Relaxed surfaces of MnVO4 (C2/c)

Miller indices refer to the conventional cell with roughly a = 5.7 Å, b = 8.2 Å, c = 6.2 Å, beta = 95.0°. A slab's termination, or an adsorbate's site, needn't be the most stable one. Unless it was free, the lattice is the bulk crystal's, which may come from another functional.

A (11-2) slab (12 Mn, 48 O and 12 V atoms), relaxed in r2SCAN+U:
72
Lattice="9.9154 0 0 -3.8642 10.8528 0 0 0 21.6445" pbc="T T F"
O 4.84 3.265 5.516
O -0.235 3.404 5.696
O 1.729 5.536 6.055
O 6.727 5.442 6.201
O 6.236 8.131 6.293
O 1.309 8.263 6.326
O 5.073 10.655 6.428
O 4.177 0.126 6.501
V 5.265 4.623 6.47
V 0.309 4.732 6.586
Mn -0.359 1.664 6.741
O 4.131 5.817 6.786
Mn 2.647 7 6.832
O -0.781 5.988 6.883
Mn -2.281 7.041 6.86
Mn 4.808 1.836 6.986
V 5.277 9.191 7.224
V 0.369 9.362 7.213
O -1.228 8.625 7.47
O 6.479 0.981 7.647
O 3.696 8.445 7.565
O 1.392 1.028 7.659
O 5.426 3.513 7.881
O 0.652 3.964 8.112
O 3.763 1.832 8.671
O 1.162 9.459 8.695
O 6.121 9.473 8.677
O 8.742 1.947 8.754
V 2.096 1.241 9.115
V 7.148 1.204 9.141
O 3.181 4.385 9.123
O 8.085 4.463 9.132
O 2.133 6.94 9.111
O 7.053 6.988 9.077
Mn 4.604 3.278 9.583
Mn -0.294 3.42 9.561
Mn -2.275 8.8 9.563
Mn 2.719 8.751 9.579
O 6.139 2.234 10.011
O 1.128 2.311 10.022
V 2.212 5.457 10.028
V 7.077 5.494 10.001
O -1.689 10.611 10.031
O 3.308 10.562 10.063
O 5.484 4.751 10.39
O -0.72 8.09 10.448
O 0.546 4.866 10.475
O 4.239 8.079 10.464
O 3.658 2.738 11.033
O -1.117 3.185 11.262
O 2.916 5.672 11.483
O 7.747 5.719 11.495
O 6.662 9.106 11.583
O 1.672 8.925 11.667
V 0.075 8.19 11.929
V 5.081 8.359 11.92
Mn -0.499 4.864 12.158
O 5.088 0.709 12.259
Mn 2.724 10.509 12.281
Mn -2.203 10.553 12.312
O 0.177 0.881 12.36
Mn 4.664 5.033 12.402
V 4 1.967 12.558
O 0.132 6.573 12.643
V 8.957 2.075 12.673
O 5.286 6.895 12.713
O -0.862 9.29 12.815
O 7.495 1.255 12.94
O 4.12 9.417 12.851
O 2.579 1.164 13.088
O 4.544 3.295 13.449
O -0.535 3.432 13.629

A (11-2) slab (12 Mn, 48 O and 12 V atoms), relaxed in r2SCAN+U with the first 24 atoms held:
72
Lattice="9.9154 0 0 -3.8642 10.8528 0 0 0 21.6445" pbc="T T F"
O 4.84 3.265 5.516
O -0.235 3.404 5.696
O 1.729 5.536 6.055
O 6.727 5.442 6.201
O 6.236 8.131 6.293
O 1.309 8.263 6.326
O 5.073 10.655 6.428
O 4.177 0.126 6.501
V 5.265 4.623 6.47
V 0.309 4.732 6.586
Mn -0.359 1.664 6.741
O 4.131 5.817 6.786
Mn 2.647 7 6.832
O -0.781 5.988 6.883
Mn -2.281 7.041 6.86
Mn 4.808 1.836 6.986
V 5.277 9.191 7.224
V 0.369 9.362 7.213
O -1.228 8.625 7.47
O 6.479 0.981 7.647
O 3.696 8.445 7.565
O 1.392 1.028 7.659
O 5.426 3.513 7.881
O 0.652 3.964 8.112
O 8.723 2.008 8.543
O 3.744 1.866 8.66
O 1.179 9.473 8.684
O 6.115 9.471 8.679
V 2.098 1.238 9.107
V 7.16 1.256 9.132
O 3.169 4.423 9.143
O 8.088 4.474 9.19
O 2.069 6.927 9.159
O 7.072 6.981 9.175
Mn -0.336 3.343 9.548
Mn 4.591 3.299 9.58
Mn -2.285 8.81 9.562
Mn 2.737 8.768 9.554
O 6.057 2.212 9.988
O 1.099 2.262 10.017
O -1.68 10.606 10.023
O 3.372 10.606 10.015
V 2.144 5.431 10.056
V 7.123 5.492 10.106
O 5.518 4.755 10.424
O -0.699 8.143 10.399
O 4.237 8.086 10.447
O 0.514 4.731 10.626
O 8.526 2.563 10.898
O 3.644 2.777 11.036
O 2.878 5.678 11.496
O 1.714 9.084 11.542
O 7.831 5.65 11.615
O 6.667 9.115 11.582
V 0.122 8.404 11.835
V 5.073 8.385 11.904
O 5.063 0.768 12.31
Mn -2.239 10.611 12.284
Mn 2.723 10.592 12.267
O 0.112 0.827 12.404
Mn 4.646 5.061 12.39
Mn -0.335 5.165 12.366
V 8.857 2.024 12.478
V 3.958 2.021 12.57
O 0.288 6.852 12.622
O 5.274 6.924 12.706
O 4.101 9.448 12.813
O -0.812 9.454 12.76
O 7.455 1.258 13.034
O 2.512 1.243 13.061
O -0.595 3.553 13.218
O 4.479 3.351 13.474
